Relaxed point defects in Y4O3I4 (Pmm2)

Each is one defect in a periodic cell, named by the atoms that it adds and removes. Nearby atoms may have rearranged, and its site needn't be the most stable one. Unless it was free, the lattice is the bulk crystal's, which may come from another functional.

I in place of one O atom (I21O14Y20, charge -3), loosely relaxed in r2SCAN+rVV10:
55
Lattice="7.7834 -7.8023 0 7.7834 0 -9.1707 3.8917 7.8023 9.1707" pbc="T T T"
I 13.608 -5.774 -7.29
I 9.832 -1.959 -7.33
I 15.576 -3.725 -4.272
I 11.538 -3.96 -4.161
I 11.808 -0.168 -4.159
I 3.793 -0.12 -4.205
I 7.818 0.055 -4.075
I 7.74 -3.914 -4.044
Y 10.105 1.845 -2.578
Y 5.468 1.853 -2.563
Y 5.825 -1.958 -2.276
Y 9.768 -1.976 -2.254
Y 9.669 -5.864 -2.231
Y 13.67 1.883 -2.219
Y 13.706 -2.216 -1.966
Y 17.464 -2.172 -1.981
O 3.886 -1.996 -1.169
O 7.777 -2.022 -1.152
O 11.598 -5.892 -1.133
O 7.77 -5.834 -1.078
O 11.643 -2.016 -1.08
O 1.932 -0.03 -1.101
O 5.841 -0.014 -1.136
O 9.718 -0.006 -1.127
O 11.748 1.916 -1.145
O 15.596 1.988 -1.099
I 7.777 2.622 -1.144
O 13.643 -0.055 -1.03
O 17.522 -0.034 -1.012
O 11.719 5.78 -1.044
O 15.593 -1.981 -0.809
Y 3.891 -0.031 -0.061
Y 11.665 -0.033 -0.05
Y 11.745 -3.954 0.039
Y 7.792 -3.917 0.01
Y 7.783 -0.145 -0.028
Y 15.568 0.053 0.036
Y 11.69 7.772 -0.01
Y 11.648 3.847 0.051
Y 7.806 4.397 0.992
I 5.822 -1.946 1.804
I 9.644 -1.949 1.821
I 1.938 1.925 1.874
I 13.645 2.006 1.87
I 5.83 1.932 1.968
I 9.784 1.962 1.969
I 13.373 -1.757 2.122
I 9.97 6.04 2.148
I 3.983 3.908 5.026
I 7.805 3.87 5.093
I 7.821 0.018 5.189
I 11.634 0.039 5.158
Y 5.795 5.818 6.926
Y 9.733 1.884 6.96
Y 7.769 3.911 9.158

I in place of one O atom (I21O14Y20, charge +2, atomic moments summing to 0.6 μB), loosely relaxed in r2SCAN+rVV10:
55
Lattice="7.7834 -7.8023 0 7.7834 0 -9.1707 3.8917 7.8023 9.1707" pbc="T T T"
Y 7.798 -0.01 -9.15
Y 11.688 -3.876 -9.106
I 13.616 -5.781 -7.264
I 9.755 -1.97 -7.31
I 15.457 -3.691 -4.223
I 11.917 -0.237 -4.231
I 3.819 -0.089 -4.165
I 7.831 0.015 -4.152
I 11.555 -3.954 -4.088
I 7.739 -3.931 -4.03
Y 10.164 1.609 -2.678
Y 5.524 1.841 -2.507
Y 9.658 -5.893 -2.231
Y 5.828 -1.981 -2.25
Y 9.749 -2.048 -2.243
Y 13.712 1.914 -2.213
Y 13.689 -2.011 -2.06
Y 17.456 -1.923 -2.108
O 9.761 -0.065 -1.205
O 5.863 0.007 -1.165
O 11.703 1.964 -1.184
O 7.772 -5.832 -1.071
O 11.621 -5.835 -1.139
O 7.788 -2.064 -1.136
O 3.892 -2.001 -1.132
O 11.687 -2.042 -1.079
O 1.927 -0.034 -1.095
O 15.591 2.019 -1.071
I 7.953 2.493 -1.147
O 11.635 5.748 -1.056
O 13.646 -0.016 -1.042
O 17.504 -0.006 -1.03
O 15.596 -2.007 -0.82
Y 7.797 -0.22 0
Y 3.899 -0.019 -0.044
Y 11.657 -0.024 -0.028
Y 7.771 -3.944 0.066
Y 11.636 -3.949 0.067
Y 15.58 0.102 0.082
Y 11.731 3.851 0.062
Y 7.675 4.369 0.885
I 5.831 -1.902 1.826
I 9.686 -1.963 1.86
I 1.953 1.918 1.887
I 5.822 1.984 1.921
I 9.785 1.974 1.942
I 13.625 1.995 1.872
I 13.386 -1.739 2.112
I 9.86 6.01 2.09
I 11.641 -0.055 5.142
I 3.899 3.897 5.105
I 7.76 3.897 5.124
I 7.844 0.034 5.158
Y 9.737 1.934 6.969
Y 5.814 5.837 6.974

I in place of one O atom (I21O14Y20, charge -2, atomic moments summing to 0.6 μB), loosely relaxed in r2SCAN+rVV10:
55
Lattice="7.7834 -7.8023 0 7.7834 0 -9.1707 3.8917 7.8023 9.1707" pbc="T T T"
I 13.608 -5.766 -7.27
I 9.798 -1.967 -7.321
I 15.518 -3.707 -4.28
I 11.509 -3.95 -4.154
I 11.844 -0.179 -4.161
I 3.787 -0.124 -4.196
I 7.737 -3.918 -4.057
I 7.834 0.054 -4.092
Y 10.128 1.808 -2.576
Y 5.468 1.854 -2.56
Y 5.822 -1.987 -2.268
Y 9.759 -1.986 -2.251
Y 9.652 -5.869 -2.24
Y 13.695 1.89 -2.222
Y 13.703 -2.152 -2.005
Y 17.466 -2.141 -2.005
O 3.886 -1.994 -1.151
I 7.815 2.568 -1.152
O 11.598 -5.864 -1.14
O 7.768 -5.839 -1.078
O 7.781 -2.032 -1.147
O 11.657 -2.028 -1.084
O 1.933 -0.029 -1.099
O 5.84 -0.009 -1.149
O 9.73 -0.022 -1.124
O 11.76 1.923 -1.14
O 15.598 1.982 -1.087
O 11.708 5.77 -1.051
O 13.651 -0.052 -1.032
O 17.52 -0.038 -1.009
O 15.583 -1.997 -0.822
Y 3.895 -0.023 -0.06
Y 11.681 -3.952 0.045
Y 3.904 -3.892 0.01
Y 7.765 -3.924 0.028
Y 7.78 -0.167 -0.024
Y 11.67 -0.034 -0.04
Y 15.578 0.056 0.05
Y 11.69 7.77 -0.007
Y 11.674 3.842 0.055
Y 7.804 4.377 0.948
I 9.662 -1.961 1.84
I 5.834 -1.899 1.824
I 1.941 1.913 1.881
I 13.639 1.992 1.873
I 5.815 1.982 1.953
I 9.783 1.968 1.958
I 13.405 -1.754 2.105
I 9.933 6.079 2.152
I 3.956 3.919 5.053
I 7.794 3.875 5.079
I 7.844 0.013 5.178
I 11.646 0.01 5.153
Y 5.806 5.815 6.944
Y 9.736 1.897 6.957
